Relaxed structures: Pm-3m YPd3(100) on I4/mcm TiSb2(110)

5 cells of YPd3(100) on 3 of TiSb2(110), with [011] along [001]; the film is strained by +0.2% and −1.9% in the plane and +0.9% along its normal. The learned potential PET-MAD placed the film on the substrate, for up to three pairs of terminations. DFT then relaxed up to 6 Å on each side of the interface, with the rest of the substrate held and the rest of the film rigid, and the same atoms of each slab alone.

The interface (45 Pd, 36 Sb, 18 Ti and 15 Y atoms), relaxed in r2SCAN+rVV10:
114
Lattice="3.0215 4.9327 0 -13.5898 4.9327 0 0 0 38.4" pbc="T T F"
Sb -0.728 0.448 6.864
Sb -3.313 2.032 6.867
Sb -8.78 5.381 6.864
Sb -3.243 5.381 6.864
Sb -11.365 6.965 6.867
Sb -5.828 6.965 6.867
Sb -6.031 3.709 8.156
Sb -0.494 3.709 8.156
Sb -8.546 8.642 8.156
Ti 0.753 1.233 9.242
Ti -8.807 3.698 9.242
Ti -3.27 3.698 9.242
Ti -7.299 6.166 9.242
Ti -1.762 6.166 9.242
Ti -11.322 8.631 9.242
Sb -2.012 1.234 10.083
Sb -10.065 6.167 10.083
Sb -4.528 6.167 10.083
Sb -4.816 2.95 11.57
Sb 0.721 2.95 11.57
Sb -7.263 4.449 11.57
Sb -1.726 4.449 11.57
Sb -7.332 7.883 11.57
Sb -9.778 9.381 11.57
Sb -2.013 1.233 13.004
Sb -10.066 6.166 13.004
Sb -4.529 6.166 13.004
Ti 0.755 1.233 13.931
Ti -8.808 3.7 13.931
Ti -3.271 3.699 13.931
Ti 2.266 3.7 13.931
Ti -7.297 6.166 13.931
Ti -1.76 6.166 13.931
Sb -6.013 3.688 14.902
Sb -0.504 3.705 14.929
Sb -8.576 8.654 14.861
Sb -8.871 5.461 16.157
Sb -5.71 6.899 16.183
Sb -0.787 0.464 16.316
Sb -3.257 1.979 16.323
Sb -11.311 6.927 16.307
Sb -3.288 5.409 16.356
Sb -8.58 8.644 17.766
Sb -6.023 3.691 17.858
Sb -0.486 3.705 17.908
Ti -8.843 3.752 18.339
Ti -7.301 6.189 18.359
Ti -12.778 6.119 18.742
Ti -3.298 3.667 18.775
Ti -1.73 6.201 18.811
Ti -11.283 8.614 18.758
Sb -1.93 1.29 19.512
Sb -9.738 6.042 19.573
Sb -5.044 6.577 19.795
Pd 0.151 1.954 21.143
Pd -6.067 2.306 21.142
Pd -2.194 3.413 21.149
Pd -8.788 3.869 21.13
Pd -4.6 4.539 21.139
Pd -7.328 6.284 21.138
Pd 1.62 4.292 21.229
Pd -0.836 5.774 21.249
Pd -11.327 5.257 21.34
Pd -9.675 7.879 21.315
Y -6.736 4.294 23.227
Pd -5.234 6.764 23.194
Y -1.867 1.391 23.276
Pd -4.296 2.814 23.293
Pd -0.363 3.846 23.326
Y -2.822 5.297 23.328
Pd -9.15 5.763 23.293
Y -7.641 8.233 23.311
Pd -13.114 4.81 23.366
Y -11.56 7.255 23.367
Pd -6.29 2.34 25.319
Pd -2.351 3.323 25.342
Pd -8.686 3.799 25.315
Pd -4.783 4.8 25.319
Pd -0.833 5.803 25.339
Pd -7.175 6.262 25.313
Pd 0.051 1.851 25.363
Pd 1.564 4.326 25.362
Pd -11.108 5.279 25.36
Pd -9.594 7.75 25.362
Y -1.901 1.345 27.39
Pd -4.316 2.828 27.396
Pd -0.39 3.814 27.396
Y -6.733 4.305 27.39
Pd -13.075 4.801 27.396
Y -2.806 5.292 27.39
Pd -9.148 5.787 27.396
Pd -5.221 6.774 27.396
Y -11.564 7.265 27.39
Y -7.638 8.251 27.39
Pd 0.065 1.84 29.475
Pd -6.277 2.333 29.476
Pd -2.351 3.32 29.476
Pd -8.693 3.813 29.475
Pd 1.576 4.306 29.476
Pd -4.767 4.799 29.475
Pd -11.109 5.293 29.476
Pd -0.84 5.786 29.475
Pd -7.182 6.279 29.476
Pd -9.599 7.759 29.475
Pd -4.316 2.827 31.343
Pd -0.39 3.813 31.343
Pd -13.074 4.8 31.343
Pd -9.148 5.786 31.343
Pd -5.221 6.773 31.343
Y -1.9 1.349 31.589
Y -6.732 4.308 31.589
Y -2.805 5.295 31.589
Y -11.563 7.268 31.589
Y -7.637 8.255 31.589

The strained slab of Pm-3m YPd3(100) alone (45 Pd and 15 Y atoms), relaxed in r2SCAN+rVV10:
60
Lattice="3.0215 4.9327 0 -13.5898 4.9327 0 0 0 24" pbc="T T F"
Pd 0.181 1.68 6.85
Pd -8.577 3.653 6.85
Pd -4.65 4.64 6.85
Pd -0.724 5.626 6.85
Pd -9.482 7.599 6.85
Pd -2.234 3.16 6.85
Pd 1.692 4.147 6.85
Pd -10.992 5.133 6.85
Pd -7.066 6.12 6.85
Pd -3.139 7.106 6.85
Y -1.781 1.187 8.828
Y -6.613 4.146 8.828
Y -2.686 5.133 8.828
Y -11.445 7.106 8.828
Y -7.518 8.092 8.828
Pd -4.197 2.667 8.865
Pd -0.271 3.653 8.865
Pd -9.029 5.627 8.865
Pd -5.102 6.613 8.865
Pd -9.934 9.573 8.865
Pd 0.182 1.68 10.909
Pd -2.233 3.16 10.908
Pd -8.576 3.653 10.909
Pd 1.693 4.146 10.908
Pd -4.65 4.64 10.909
Pd -10.992 5.133 10.908
Pd -0.723 5.626 10.909
Pd -7.065 6.12 10.908
Pd -3.138 7.106 10.908
Pd -9.481 7.6 10.909
Y -1.781 1.185 12.938
Pd -4.196 2.668 12.945
Pd -0.27 3.654 12.945
Y -6.613 4.145 12.938
Y -2.686 5.132 12.938
Pd -9.028 5.627 12.945
Pd -5.101 6.614 12.945
Y -11.444 7.105 12.938
Y -7.518 8.091 12.938
Pd -9.933 9.573 12.945
Pd 0.185 1.68 15.024
Pd -2.231 3.16 15.025
Pd -8.573 3.653 15.024
Pd 1.696 4.146 15.025
Pd -4.647 4.639 15.024
Pd -10.989 5.133 15.025
Pd -0.72 5.626 15.024
Pd -7.062 6.119 15.025
Pd -3.136 7.106 15.025
Pd -9.479 7.599 15.024
Pd -4.196 2.667 16.892
Pd -0.269 3.653 16.892
Pd -9.028 5.626 16.892
Pd -5.101 6.613 16.892
Pd -9.933 9.572 16.892
Y -1.78 1.189 17.138
Y -6.612 4.148 17.138
Y -2.685 5.135 17.138
Y -11.443 7.108 17.138
Y -7.517 8.095 17.138

The interface (45 Pd, 36 Sb, 18 Ti and 15 Y atoms), relaxed in r2SCAN+rVV10:
114
Lattice="3.0215 4.9327 0 -13.5898 4.9327 0 0 0 38.4" pbc="T T F"
Sb -2.019 1.229 6.753
Sb -10.072 6.162 6.753
Sb -4.534 6.162 6.753
Ti 0.752 1.236 7.784
Ti -8.807 3.7 7.781
Ti -3.27 3.7 7.781
Ti 2.267 3.7 7.781
Ti -7.3 6.169 7.784
Ti -1.763 6.169 7.784
Sb -6.038 3.705 8.283
Sb -0.501 3.705 8.283
Sb -8.554 8.638 8.283
Sb -0.799 0.496 10.052
Sb -3.225 1.982 10.051
Sb -8.852 5.428 10.052
Sb -3.315 5.428 10.052
Sb -11.278 6.915 10.051
Sb -5.741 6.915 10.051
Sb -6.039 3.702 11.431
Sb -0.501 3.702 11.431
Sb -8.554 8.635 11.431
Ti 0.755 1.233 12.374
Ti -8.808 3.7 12.374
Ti -3.271 3.699 12.374
Ti 2.266 3.699 12.374
Ti -7.297 6.166 12.374
Ti -1.76 6.166 12.374
Sb -2.013 1.233 13.3
Sb -10.066 6.166 13.3
Sb -4.529 6.166 13.3
Sb 0.688 2.971 14.726
Sb -7.23 4.428 14.725
Sb -7.327 7.88 14.692
Sb -9.783 9.385 14.692
Sb -4.796 2.938 14.787
Sb -1.746 4.462 14.787
Sb -10.066 6.166 16.122
Sb -2.021 1.237 16.266
Sb -4.52 6.164 16.266
Ti 0.755 1.234 17.016
Ti -8.806 3.7 17.017
Ti 2.265 3.701 17.017
Ti -7.296 6.167 17.015
Ti -3.27 3.701 17.171
Ti -1.76 6.168 17.171
Sb -8.555 8.632 17.78
Sb -6.061 3.72 18.381
Sb -0.477 3.686 18.381
Sb -8.855 5.431 19.257
Sb -11.272 6.909 19.257
Sb -0.349 0.218 19.49
Sb -3.167 1.951 19.532
Sb -3.369 5.458 19.532
Sb -6.187 7.191 19.49
Pd -0.903 2.306 21.034
Pd -7.099 2.705 21.039
Pd 0.563 4.705 21.039
Pd -5.633 5.104 21.033
Pd -9.659 4.174 21.371
Pd -12.026 5.624 21.372
Pd -8.1 6.72 21.37
Pd -10.468 8.169 21.37
Pd -3.268 3.705 21.469
Pd -1.757 6.172 21.464
Y -0.462 0.291 23.345
Pd 1.094 2.73 23.322
Pd -7.629 4.682 23.321
Y -6.074 7.12 23.344
Pd -2.826 1.739 23.402
Y -5.276 3.24 23.418
Y -1.259 4.172 23.418
Pd -3.71 5.673 23.401
Pd -8.552 8.638 23.422
Y -10.062 6.172 23.471
Pd -0.847 2.221 25.424
Pd -7.201 2.723 25.425
Pd -3.268 3.707 25.425
Pd -9.598 4.184 25.42
Pd 0.666 4.69 25.426
Pd -5.688 5.191 25.424
Pd -12.045 5.684 25.42
Pd -1.757 6.173 25.425
Pd -8.08 6.662 25.42
Pd -10.527 8.161 25.42
Y -0.4 0.253 27.472
Pd -2.815 1.735 27.479
Pd 1.112 2.721 27.479
Y -5.231 3.212 27.472
Y -1.305 4.199 27.472
Pd -7.647 4.694 27.479
Pd -3.72 5.681 27.479
Y -10.063 6.172 27.472
Y -6.136 7.158 27.472
Pd -8.552 8.641 27.479
Pd -0.849 2.227 29.559
Pd -7.192 2.72 29.558
Pd -3.266 3.706 29.558
Pd -9.607 4.2 29.559
Pd 0.661 4.693 29.558
Pd -5.681 5.186 29.559
Pd -12.024 5.679 29.558
Pd -1.754 6.173 29.559
Pd -8.097 6.666 29.558
Pd -10.513 8.146 29.559
Pd -2.815 1.734 31.425
Pd 1.112 2.72 31.425
Pd -7.646 4.693 31.425
Pd -3.72 5.68 31.425
Pd -8.551 8.639 31.425
Y -0.399 0.256 31.672
Y -5.23 3.216 31.672
Y -1.304 4.202 31.672
Y -10.062 6.175 31.672
Y -6.135 7.162 31.672

The interface (45 Pd, 36 Sb, 18 Ti and 15 Y atoms), relaxed in r2SCAN+rVV10:
114
Lattice="3.0215 4.9327 0 -13.5898 4.9327 0 0 0 38.4" pbc="T T F"
Sb -0.728 0.448 6.698
Sb -3.313 2.032 6.701
Sb -8.78 5.381 6.698
Sb -3.243 5.381 6.698
Sb -11.365 6.965 6.701
Sb -5.828 6.965 6.701
Sb -6.031 3.709 7.99
Sb -0.494 3.709 7.99
Sb -8.546 8.642 7.99
Ti 0.753 1.233 9.076
Ti -8.807 3.698 9.076
Ti -3.27 3.698 9.076
Ti -7.299 6.166 9.076
Ti -1.762 6.166 9.076
Ti -11.322 8.631 9.076
Sb -2.012 1.234 9.917
Sb -10.065 6.167 9.917
Sb -4.528 6.167 9.917
Sb -4.816 2.95 11.404
Sb 0.721 2.95 11.404
Sb -7.263 4.449 11.404
Sb -1.726 4.449 11.404
Sb -7.332 7.883 11.404
Sb -9.778 9.381 11.404
Sb -2.013 1.233 12.838
Sb -10.066 6.166 12.838
Sb -4.529 6.166 12.838
Ti 0.755 1.233 13.765
Ti -8.808 3.7 13.765
Ti -3.271 3.699 13.765
Ti 2.266 3.7 13.765
Ti -7.297 6.166 13.765
Ti -1.76 6.166 13.765
Sb -6.048 3.696 14.732
Sb -0.496 3.707 14.667
Sb -8.554 8.624 14.729
Sb -0.754 0.55 16.064
Sb -3.191 2.043 16.064
Sb -3.356 5.351 16.078
Sb -11.325 6.834 16.076
Sb -8.826 5.416 16.159
Sb -5.759 6.924 16.159
Sb -0.554 3.607 17.677
Sb -6 3.756 17.717
Sb -8.521 8.69 17.709
Ti 2.21 3.706 18.205
Ti -1.719 6.117 18.208
Ti 0.726 1.225 18.523
Ti -8.795 3.706 18.526
Ti -3.258 3.67 18.517
Ti -7.297 6.181 18.534
Sb -2.142 1.014 19.369
Sb -4.195 6.316 19.37
Sb -10.084 6.514 19.369
Y -0.841 3.121 21.325
Y -4.762 2.061 21.433
Pd -7.38 3.283 21.412
Pd -3.35 4.527 21.357
Pd -12.041 6.453 21.364
Pd -8.285 7.236 21.399
Y -10.566 9.005 21.434
Y -9.746 4.673 21.645
Y -5.981 5.75 21.644
Pd 0.617 5.492 21.86
Pd -0.369 1.071 23.499
Pd -2.876 2.605 23.5
Pd 1.066 3.42 23.515
Pd -5.349 3.874 23.521
Pd -11.706 4.377 23.519
Pd -1.436 4.952 23.515
Pd -3.829 6.369 23.493
Pd -10.173 6.866 23.491
Pd -7.82 5.297 23.582
Pd -6.296 7.754 23.581
Pd 0.585 5.442 25.508
Y -4.872 1.949 25.609
Y -0.932 2.965 25.613
Pd -7.309 3.393 25.592
Pd -3.369 4.427 25.595
Y -9.738 4.889 25.634
Y -5.787 5.861 25.634
Pd -12.113 6.391 25.595
Pd -8.223 7.344 25.592
Y -10.617 8.86 25.608
Pd -0.501 0.957 27.631
Pd -2.918 2.436 27.631
Pd 1.009 3.423 27.631
Pd -5.333 3.917 27.631
Pd -11.676 4.409 27.631
Pd -1.406 4.904 27.631
Pd -7.749 5.396 27.631
Pd -3.823 6.382 27.631
Pd -10.164 6.877 27.631
Pd -6.238 7.863 27.631
Y -4.88 1.944 29.715
Y -0.954 2.931 29.715
Pd -7.297 3.425 29.683
Pd -3.37 4.412 29.683
Y -9.712 4.904 29.715
Pd 0.556 5.398 29.683
Y -5.785 5.89 29.715
Pd -12.128 6.385 29.683
Pd -8.202 7.371 29.683
Y -10.617 8.85 29.715
Pd -0.502 0.958 31.682
Pd -2.919 2.438 31.682
Pd 1.007 3.424 31.682
Pd -5.334 3.917 31.682
Pd -11.678 4.411 31.682
Pd -1.407 4.904 31.682
Pd -7.751 5.397 31.682
Pd -3.824 6.384 31.682
Pd -10.165 6.877 31.682
Pd -6.239 7.864 31.682

The strained slab of Pm-3m YPd3(100) alone (45 Pd and 15 Y atoms), relaxed in r2SCAN+rVV10:
60
Lattice="3.0215 4.9327 0 -13.5898 4.9327 0 0 0 24" pbc="T T F"
Y -4.879 1.94 6.92
Y -0.952 2.926 6.92
Y -9.71 4.899 6.92
Y -5.784 5.886 6.92
Y -10.615 8.845 6.92
Pd -7.295 3.419 7.093
Pd -3.368 4.406 7.093
Pd 0.558 5.392 7.093
Pd -12.126 6.379 7.093
Pd -8.2 7.365 7.093
Pd -0.5 0.953 8.982
Pd -2.916 2.433 8.982
Pd 1.011 3.419 8.982
Pd -5.331 3.912 8.982
Pd -11.674 4.406 8.982
Pd -1.405 4.899 8.982
Pd -7.747 5.392 8.982
Pd -3.821 6.379 8.982
Pd -10.163 6.872 8.982
Pd -6.236 7.859 8.982
Pd -7.295 3.419 11.042
Pd -3.368 4.406 11.042
Pd 0.559 5.392 11.042
Pd -12.126 6.379 11.042
Pd -8.2 7.365 11.042
Y -4.879 1.939 11.066
Y -0.952 2.926 11.066
Y -9.71 4.899 11.066
Y -5.784 5.886 11.066
Y -10.615 8.845 11.066
Pd -0.499 0.953 13.089
Pd -2.916 2.432 13.089
Pd 1.011 3.418 13.089
Pd -5.331 3.913 13.089
Pd -11.674 4.405 13.089
Pd -1.404 4.9 13.089
Pd -7.747 5.392 13.089
Pd -3.821 6.378 13.089
Pd -10.162 6.873 13.089
Pd -6.236 7.859 13.089
Pd -7.295 3.421 15.141
Pd -3.368 4.407 15.141
Pd 0.558 5.394 15.141
Pd -12.126 6.381 15.141
Pd -8.2 7.367 15.141
Y -4.878 1.94 15.173
Y -0.952 2.927 15.173
Y -9.71 4.9 15.173
Y -5.783 5.886 15.173
Y -10.615 8.846 15.173
Pd -0.5 0.954 17.14
Pd -2.917 2.434 17.14
Pd 1.009 3.42 17.14
Pd -5.332 3.913 17.14
Pd -11.675 4.407 17.14
Pd -1.405 4.9 17.14
Pd -7.749 5.393 17.14
Pd -3.822 6.38 17.14
Pd -10.163 6.873 17.14
Pd -6.237 7.859 17.14
